Relaxed structures: P4/mbm V3B2(100) on P21/c LaTaO4(100)

5 cells of V3B2(100) on 2 of LaTaO4(100), with [010] along [010]; the film is strained by +3.9% and −2.4% in the plane and −0.1% along its normal. The learned potential PET-MAD placed the film on the substrate, for up to three pairs of terminations. DFT then relaxed up to 6 Å on each side of the interface, with the rest of the substrate held and the rest of the film rigid, and the same atoms of each slab alone.

The strained slab of P4/mbm V3B2(100) alone (40 B and 60 V atoms), relaxed in r2SCAN+rVV10:
100
Lattice="5.5612 0 0 0 15.5979 0 0 0 24" pbc="T T F"
B 5.364 0.336 6.777
B 5.364 3.455 6.777
B 5.364 6.575 6.777
B 5.364 9.694 6.777
B 5.364 12.814 6.777
V 3.921 1.895 7.016
V 3.921 5.015 7.016
V 3.921 8.134 7.016
V 3.921 11.254 7.016
V 3.921 14.373 7.016
V 1.056 1.895 7.736
V 1.056 5.015 7.736
V 1.056 8.134 7.736
V 1.056 11.254 7.736
V 1.056 14.373 7.736
B 2.683 0.335 8.118
B 2.683 3.455 8.118
B 2.683 6.574 8.118
B 2.683 9.694 8.118
B 2.683 12.814 8.118
V 4.804 0.335 8.822
V 4.804 3.455 8.822
V 4.804 6.575 8.822
V 4.804 9.694 8.822
V 4.804 12.814 8.822
B 1.414 0.335 9.354
B 1.414 3.455 9.354
B 1.414 6.574 9.354
B 1.414 9.694 9.354
B 1.414 12.814 9.354
V 3.012 1.895 9.788
V 3.012 5.015 9.788
V 3.012 8.134 9.788
V 3.012 11.254 9.788
V 3.012 14.373 9.788
V 0.262 1.895 10.601
V 0.262 5.015 10.601
V 0.262 8.134 10.601
V 0.262 11.254 10.601
V 0.262 14.374 10.601
B 4.192 0.335 10.992
B 4.192 3.455 10.992
B 4.192 6.574 10.992
B 4.192 9.694 10.992
B 4.192 12.814 10.992
V 2.024 0.335 11.607
V 2.024 3.455 11.607
V 2.024 6.574 11.607
V 2.024 9.694 11.607
V 2.024 12.814 11.607
B 5.435 0.336 12.245
B 5.435 3.456 12.245
B 5.435 6.575 12.245
B 5.435 9.695 12.245
B 5.435 12.814 12.245
V 3.816 1.895 12.61
V 3.816 5.015 12.61
V 3.816 8.134 12.61
V 3.816 11.254 12.61
V 3.816 14.373 12.61
V 1.038 1.895 13.435
V 1.038 5.014 13.435
V 1.038 8.134 13.435
V 1.038 11.254 13.435
V 1.038 14.373 13.435
B 2.641 0.336 13.816
B 2.641 3.455 13.816
B 2.641 6.575 13.816
B 2.641 9.694 13.816
B 2.641 12.814 13.816
V 4.817 0.333 14.432
V 4.817 3.452 14.432
V 4.817 6.572 14.432
V 4.817 9.692 14.432
V 4.817 12.811 14.432
B 1.381 0.335 15.114
B 1.381 3.454 15.114
B 1.381 6.574 15.114
B 1.381 9.693 15.114
B 1.381 12.813 15.114
V 2.973 1.893 15.481
V 2.973 5.013 15.481
V 2.973 8.133 15.481
V 2.973 11.252 15.481
V 2.973 14.372 15.481
V 0.201 1.893 16.227
V 0.201 5.013 16.227
V 0.201 8.132 16.227
V 0.201 11.252 16.227
V 0.201 14.371 16.227
B 4.192 0.334 16.525
B 4.192 3.453 16.525
B 4.192 6.573 16.525
B 4.192 9.692 16.525
B 4.192 12.812 16.525
V 2.178 0.33 17.199
V 2.178 3.449 17.199
V 2.178 6.569 17.199
V 2.178 9.688 17.199
V 2.178 12.808 17.199
